Crystal record: FrCs3Br4Cl4 (Amm2)

This crystal was modelled from FrBrCl (C2/m; itself a constructed crystal) by replacing 75% of the Fr by Cs in an ordered pattern.

How was it computed?
We optimised the atoms and lattice with plane-wave PBEsol in our DFT code, keeping the symmetry. For comparison we relaxed it with the hybrid HSE06 (our DFT code) and the machine-learned potential PET-MAD-S 1.6.

Computing times, on virtual CPUs of a shared Intel Xeon server
Method | k-points | One run
PBEsol (our DFT code) | 4×4×3 | 3.4 min on 1 CPU
r2SCAN (our DFT code) | 4×4×3 | 2.4 min on 1 CPU
B3PW91 (VASP) | 2×2×2 | not given
HSE06 (our DFT code) | 3×3×2 | 2.8 min on 2 CPUs
PET-MAD-S 1.6 | n/a | under 1 s on 1 CPU
One run is the wall time to compute the 12-atom cell from scratch, at fixed geometry with those k-points, plus any analysis of its bands, orbitals and charges, which differs between methods. Semilocal runs correct the energies, forces and stresses of HSE06 (our DFT code) for a coarse k-mesh, and a single run's time leaves them out.

The formation energy's elemental references include the Br2 molecule. The HSE06 k-mesh is coarse, which can put its gap about 0.05 eV off.

What does the calculation predict?
Method | Band gap (eV) | Formation energy (eV/atom) | Volume per atom (Å³) | Bulk modulus (GPa)
PBEsol | 2.56 | −1.462 | 40.49 | 9
HSE06 | 3.78 | −1.445 | 44.78 | n/a
PET-MAD-S 1.6 | n/a | −1.641 | 41.54 | 12

In PBEsol the gap is direct in this ordered cell; the valence edge is mainly Cl p; the conduction edge is mainly Br p.

What is known of its stability?
At 0 K, PBEsol finds a vibration that is very soft or unstable.

Where are the atoms?
The crystal is orthorhombic (Amm2). Its primitive cell in fractional coordinates:
a, b, c = 6.745, 6.744, 11.201 Å; α, β, γ = 107.52°, 90°, 90°
Cl 0.5 0.1879 0.3758
Cl 0 0.6878 0.3756
Cl 0 0.3135 0.6269
Cl 0.5 0.8135 0.6269
Br 0.5 0.0572 0.1144
Br 0 0.5575 0.115
Br 0 0.4429 0.8857
Br 0.5 0.9425 0.885
Cs 0.5 0.3465 0.693
Cs 0 0.8466 0.6931
Cs 0 0.1542 0.3085
Fr 0.5 0.6501 0.3001